Relaxed crystal structures

Li2(BF4)F (P4222), relaxed in PBE:
{"group": "P4_222", "cell": {"a": 7.149, "c": 5.389}, "sites": [["Li", "4n", 0.1308, 0.1308, 0.25], ["B", "2d", 0.5, 0, 0], ["F", "2a", 0, 0, 0], ["F", "8p", 0.3859, 0.1136, 0.1523]]}

Li4(BF4)3F (R3), relaxed in PBE:
{"group": "R3", "cell": {"a": 12.194, "c": 5.908}, "sites": [["F", "3a", 0, 0, 0], ["Li", "3a", 0, 0, 0.315], ["Li", "9b", 0.82, 0.9125, 0.9251], ["B", "9b", 0.2511, 0.1227, 0.6009], ["F", "9b", 0.3757, 0.1813, 0.5161], ["F", "9b", 0.1663, 0.091, 0.4164], ["F", "9b", 0.2354, 0.2052, 0.7487], ["F", "9b", 0.2223, 0.0113, 0.7216]]}

Li2AsF5 (P42), relaxed in PBE:
{"group": "P4_2", "cell": {"a": 7.816, "c": 5.294}, "sites": [["F", "2a", 0, 0, 0], ["Li", "4d", 0.0959, 0.1454, 0.2527], ["As", "2c", 0.5, 0, 0.1336], ["F", "4d", 0.3137, 0.1614, 0.1022], ["F", "4d", 0.3854, 0.8765, 0.9033]]}

Li2(BF4)F (P-42m), relaxed in PBE:
{"group": "P-42m", "cell": {"a": 7.25, "c": 5.314}, "sites": [["Li", "4n", 0.1312, 0.1312, 0.239], ["B", "2e", 0.5, 0, 0], ["F", "1a", 0, 0, 0], ["F", "1c", 0, 0, 0.5], ["F", "8o", 0.3872, 0.111, 0.1554]]}

LiTlF2 (C2/c), relaxed in PBE:
{"group": "C2/c", "cell": {"a": 5.952, "b": 11.178, "c": 7.916, "beta": 83.87}, "sites": [["Tl", "8f", 0.2591, 0.411, 0.4375], ["Li", "8f", 0.2436, 0.1993, 0.1425], ["F", "8f", 0.1928, 0.362, 0.0813], ["F", "4e", 0, 0.1153, 0.25], ["F", "4e", 0.5, 0.1842, 0.25]]}
